Relaxed crystal structures

Ag2CdGa4Se8 (P2), relaxed in r2SCAN+rVV10:
{"group": "P2", "cell": {"a": 5.905, "b": 10.791, "c": 5.921, "beta": 90.08}, "sites": [["Ag", "1a", 0, 0, 0], ["Ag", "1c", 0.5, 0.7355, 0], ["Cd", "1b", 0, 0.2722, 0.5], ["Ga", "1a", 0, 0.5124, 0], ["Ga", "1b", 0, 0.7421, 0.5], ["Ga", "1c", 0.5, 0.264, 0], ["Ga", "1d", 0.5, 0.9972, 0.5], ["Se", "2e", 0.2348, 0.6122, 0.7285], ["Se", "2e", 0.2504, 0.8731, 0.2766], ["Se", "2e", 0.2707, 0.3962, 0.2305], ["Se", "2e", 0.2793, 0.1306, 0.7507]]}

Cd2Zr3Se8 (R-3m), relaxed in r2SCAN+rVV10:
{"group": "R-3m", "cell": {"a": 7.938, "c": 18.925}, "sites": [["Zr", "9d", 0.5, 0, 0.5], ["Cd", "6c", 0, 0, 0.3988], ["Se", "6c", 0, 0, 0.248], ["Se", "18h", 0.1487, -0.1487, 0.0849]]}

CdGeSe3 (I-42d), relaxed in r2SCAN+rVV10:
{"group": "I-42d", "cell": {"a": 6.009, "c": 30.383}, "sites": [["Cd", "4a", 0, 0, 0], ["Cd", "4b", 0, 0, 0.5], ["Ge", "8c", 0, 0, 0.162], ["Se", "8d", 0.2452, 0.25, 0.125], ["Se", "16e", 0.2485, 0.7426, 0.0515]]}

Cd2Ge5Se12 (I-4), relaxed in r2SCAN+rVV10:
{"group": "I-4", "cell": {"a": 5.921, "c": 29.583}, "sites": [["Cd", "2a", 0, 0, 0], ["Cd", "2b", 0, 0, 0.5], ["Ge", "4f", 0, 0.5, 0.0918], ["Ge", "4e", 0, 0, 0.1703], ["Ge", "2d", 0, 0.5, 0.75], ["Se", "8g", 0.2518, 0.7468, 0.0542], ["Se", "8g", 0.2448, 0.2577, 0.1328], ["Se", "8g", 0.249, 0.7597, 0.2104]]}

Cd3GeSe5 (C2221), relaxed in r2SCAN+rVV10:
{"group": "C222_1", "cell": {"a": 6.143, "b": 27.36, "c": 5.969}, "sites": [["Ge", "4b", 0, 0.0415, 0.25], ["Cd", "4b", 0, 0.8653, 0.25], ["Cd", "4b", 0, 0.6401, 0.25], ["Cd", "4b", 0, 0.2467, 0.25], ["Se", "4a", 0.2384, 0, 0], ["Se", "8c", 0.2526, 0.0807, 0.4898], ["Se", "8c", 0.2521, 0.1937, -0.0117]]}

Cd4Ge3Se10 (C2), relaxed in r2SCAN+rVV10:
{"group": "C2", "cell": {"a": 6.009, "b": 26.036, "c": 5.99, "beta": 90.03}, "sites": [["Ge", "2a", 0, 0, 0], ["Ge", "2b", 0, 0.0884, 0.5], ["Ge", "2a", 0, 0.4115, 0], ["Cd", "2a", 0, 0.1887, 0], ["Cd", "2b", 0, 0.6918, 0.5], ["Cd", "2b", 0, 0.3057, 0.5], ["Cd", "2a", 0, 0.8147, 0], ["Se", "4c", 0.2398, 0.0424, 0.2567], ["Se", "4c", 0.2535, 0.1298, 0.7436], ["Se", "4c", 0.2571, 0.2503, 0.2403], ["Se", "4c", 0.2399, 0.3706, 0.7409], ["Se", "4c", 0.2444, 0.4573, 0.2395]]}
